Relaxed structures: F-43m ThNiSn(110) on Pnma Sb2Se3(100)

3 cells of ThNiSn(110) on 2 of Sb2Se3(100), with [1-1-2] along [010]; the film is strained by +2.7% and −0.4% in the plane and −1.0% along its normal. The learned potential PET-MAD placed the film on the substrate, for up to three pairs of terminations. DFT then relaxed up to 6 Å on each side of the interface, with the rest of the substrate held and the rest of the film rigid, and the same atoms of each slab alone.

The interface (30 Ni, 32 Sb, 48 Se, 30 Sn and 30 Th atoms), relaxed in r2SCAN+rVV10:
170
Lattice="7.983 0 0 0 11.6356 0 0 0 60.48" pbc="T T F"
Se 0.994 2.22 7.245
Se 4.985 2.22 7.245
Sb 2.986 0.526 8.117
Sb 6.977 0.526 8.117
Se 2.988 5.281 8.062
Se 6.979 5.281 8.062
Se 0.997 10.084 9.241
Se 4.989 10.084 9.241
Sb 0.992 4.043 9.306
Sb 4.984 4.043 9.306
Sb 2.988 7.879 10.223
Sb 6.979 7.879 10.223
Se 2.992 1.492 10.495
Se 6.983 1.492 10.495
Se 0.994 6.416 11.326
Se 4.985 6.416 11.326
Sb 0.993 11.212 11.569
Sb 4.984 11.212 11.569
Se 2.994 9.385 12.394
Se 6.985 9.385 12.394
Se 0.998 3.567 13.349
Se 4.989 3.567 13.349
Sb 2.994 5.378 14.128
Sb 6.985 5.378 14.128
Se 2.994 0.633 14.34
Se 6.985 0.633 14.34
Se 0.998 7.304 15.23
Se 4.989 7.304 15.23
Sb 0.998 1.996 15.51
Sb 4.989 1.996 15.51
Sb 2.994 9.64 16.229
Sb 6.985 9.64 16.229
Se 2.994 4.331 16.51
Se 6.985 4.331 16.51
Se 0.998 11.002 17.399
Se 4.989 11.002 17.399
Sb 0.998 6.258 17.612
Sb 4.989 6.258 17.612
Se 2.994 8.068 18.391
Se 6.985 8.068 18.391
Se 0.998 2.251 19.345
Se 4.989 2.251 19.345
Sb 2.994 0.44 20.125
Sb 6.985 0.44 20.125
Se 2.994 5.184 20.337
Se 6.985 5.184 20.337
Se 0.998 10.149 21.226
Se 4.989 10.149 21.226
Sb 0.998 3.822 21.507
Sb 4.989 3.822 21.507
Sb 2.994 7.814 22.226
Sb 6.985 7.814 22.226
Se 2.994 1.487 22.506
Se 6.985 1.487 22.506
Se 0.998 6.451 23.396
Se 4.989 6.451 23.396
Sb 0.998 11.196 23.608
Sb 4.989 11.196 23.608
Se 2.994 9.385 24.387
Se 6.985 9.385 24.387
Se 1.003 3.506 25.24
Se 5.276 3.609 25.415
Sb 7.531 5.697 25.714
Sb 3.235 5.484 26.29
Se 3.043 0.605 26.623
Se 6.706 0.062 26.85
Se 1.079 6.985 27.28
Sb 1.104 2.143 27.511
Sb 4.996 2.172 27.512
Se 5.117 6.941 27.562
Sb 3.852 9.074 28.168
Se 2.915 3.934 28.441
Sb 6.2 10.546 29.149
Se 7.85 4.185 29.603
Se 4.407 0.582 30.255
Sb 5.421 4.517 30.389
Se 7.171 7.659 30.534
Se 0.82 0.77 30.647
Sb 1.522 6.375 30.595
Se 3.839 8.687 30.882
Th 0.017 3.024 32.283
Th 2.616 10.907 32.319
Th 5.294 6.873 32.596
Sn 5.436 1.157 32.691
Ni 5.289 3.852 32.738
Ni 2.434 7.768 32.698
Sn 0.048 8.983 32.724
Ni 7.832 0.033 32.803
Sn 2.702 4.92 32.788
Ni 3.837 0.069 34.786
Sn 1.169 1.014 34.821
Ni 6.525 7.851 34.843
Sn 3.788 8.796 34.818
Th 3.825 2.896 34.934
Ni 1.204 3.919 34.874
Sn 6.535 4.8 34.85
Th 1.151 6.796 34.903
Th 6.475 10.685 34.913
Ni 7.855 0.061 37.153
Sn 5.192 1.009 37.152
Th 7.852 2.944 37.154
Ni 5.194 3.939 37.153
Sn 2.531 4.888 37.152
Th 5.191 6.822 37.154
Ni 2.533 7.818 37.153
Sn 7.853 8.766 37.152
Th 2.53 10.701 37.154
Ni 3.863 0.061 39.442
Sn 1.2 1.009 39.441
Th 3.861 2.944 39.444
Ni 1.202 3.939 39.442
Sn 6.522 4.888 39.441
Th 1.2 6.822 39.444
Ni 6.524 7.818 39.442
Sn 3.861 8.766 39.441
Th 6.522 10.701 39.444
Ni 7.855 0.061 41.732
Sn 5.192 1.009 41.73
Th 7.852 2.944 41.733
Ni 5.194 3.939 41.732
Sn 2.531 4.888 41.73
Th 5.191 6.822 41.733
Ni 2.533 7.818 41.732
Sn 7.853 8.766 41.73
Th 2.53 10.701 41.733
Ni 3.863 0.061 44.021
Sn 1.2 1.009 44.02
Th 3.861 2.944 44.022
Ni 1.202 3.939 44.021
Sn 6.522 4.888 44.02
Th 1.2 6.822 44.022
Ni 6.524 7.818 44.021
Sn 3.861 8.766 44.02
Th 6.522 10.701 44.022
Ni 7.855 0.061 46.31
Sn 5.192 1.009 46.309
Th 7.852 2.944 46.311
Ni 5.194 3.939 46.31
Sn 2.531 4.888 46.309
Th 5.191 6.822 46.311
Ni 2.533 7.818 46.31
Sn 7.853 8.766 46.309
Th 2.53 10.701 46.311
Ni 3.863 0.061 48.599
Sn 1.2 1.009 48.598
Th 3.861 2.944 48.601
Ni 1.202 3.939 48.599
Sn 6.522 4.888 48.598
Th 1.2 6.822 48.601
Ni 6.524 7.818 48.599
Sn 3.861 8.766 48.598
Th 6.522 10.701 48.601
Ni 7.829 0.044 50.902
Sn 5.222 1.029 50.886
Th 7.875 2.963 50.926
Ni 5.168 3.923 50.902
Sn 2.561 4.908 50.886
Th 5.214 6.842 50.926
Ni 2.507 7.801 50.902
Sn 7.883 8.786 50.886
Th 2.553 10.72 50.926
Ni 3.839 0.024 52.971
Ni 1.178 3.903 52.971
Ni 6.5 7.781 52.971
Th 3.922 2.984 53.11
Th 1.262 6.862 53.11
Th 6.583 10.741 53.11
Sn 1.295 1.095 53.209
Sn 6.617 4.974 53.209
Sn 3.956 8.852 53.209

The strained slab of F-43m ThNiSn(110) alone (30 Ni, 30 Sn and 30 Th atoms), relaxed in r2SCAN+rVV10:
90
Lattice="7.983 0 0 0 11.6356 0 0 0 34.56" pbc="T T F"
Sn 5.336 1.159 6.959
Th 7.944 3.058 7.032
Sn 2.675 5.037 6.959
Th 5.284 6.936 7.032
Sn 0.014 8.916 6.959
Th 2.623 10.815 7.032
Ni 7.936 0.154 7.265
Ni 5.275 4.032 7.265
Ni 2.614 7.911 7.265
Ni 3.843 0.073 9.207
Ni 1.182 3.951 9.207
Ni 6.504 7.83 9.207
Sn 1.277 1.112 9.286
Th 3.931 3.027 9.252
Sn 6.599 4.991 9.286
Th 1.27 6.905 9.252
Sn 3.938 8.869 9.286
Th 6.592 10.784 9.252
Ni 7.894 0.132 11.56
Sn 5.23 1.08 11.559
Th 7.891 3.015 11.561
Ni 5.233 4.011 11.56
Sn 2.569 4.959 11.559
Th 5.23 6.893 11.561
Ni 2.572 7.889 11.56
Sn 7.891 8.838 11.559
Th 2.569 10.772 11.561
Ni 3.902 0.132 13.849
Sn 1.239 1.08 13.848
Ni 1.241 4.011 13.849
Sn 6.561 4.959 13.848
Ni 6.563 7.889 13.849
Sn 3.9 8.838 13.848
Th 3.899 3.015 13.85
Th 1.238 6.893 13.85
Th 6.56 10.772 13.85
Ni 7.894 0.132 16.138
Sn 5.23 1.08 16.137
Th 7.891 3.015 16.14
Ni 5.233 4.011 16.138
Sn 2.569 4.959 16.137
Th 5.23 6.893 16.14
Ni 2.572 7.889 16.138
Sn 7.891 8.838 16.137
Th 2.569 10.772 16.14
Ni 3.902 0.132 18.428
Sn 1.239 1.08 18.427
Th 3.899 3.015 18.429
Ni 1.241 4.011 18.428
Sn 6.561 4.959 18.427
Th 1.238 6.893 18.429
Ni 6.563 7.889 18.428
Sn 3.9 8.838 18.427
Th 6.56 10.772 18.429
Ni 7.894 0.132 20.717
Sn 5.23 1.08 20.716
Th 7.891 3.015 20.718
Ni 5.233 4.011 20.717
Sn 2.569 4.959 20.716
Th 5.23 6.893 20.718
Ni 2.572 7.889 20.717
Sn 7.891 8.838 20.716
Th 2.569 10.772 20.718
Ni 3.902 0.132 23.006
Sn 1.239 1.08 23.005
Th 3.899 3.015 23.007
Ni 1.241 4.011 23.006
Sn 6.561 4.959 23.005
Th 1.238 6.893 23.007
Ni 6.563 7.889 23.006
Sn 3.9 8.838 23.005
Th 6.56 10.772 23.007
Ni 7.867 0.115 25.309
Sn 5.261 1.1 25.293
Th 7.914 3.034 25.333
Ni 5.206 3.994 25.309
Sn 2.6 4.979 25.293
Th 5.253 6.913 25.333
Ni 2.545 7.872 25.309
Sn 7.922 8.857 25.293
Th 2.592 10.791 25.333
Ni 3.878 0.096 27.378
Ni 1.217 3.974 27.378
Ni 6.539 7.853 27.378
Th 3.961 3.055 27.517
Th 1.3 6.933 27.517
Th 6.622 10.812 27.517
Sn 1.334 1.167 27.615
Sn 6.655 5.045 27.615
Sn 3.995 8.924 27.615
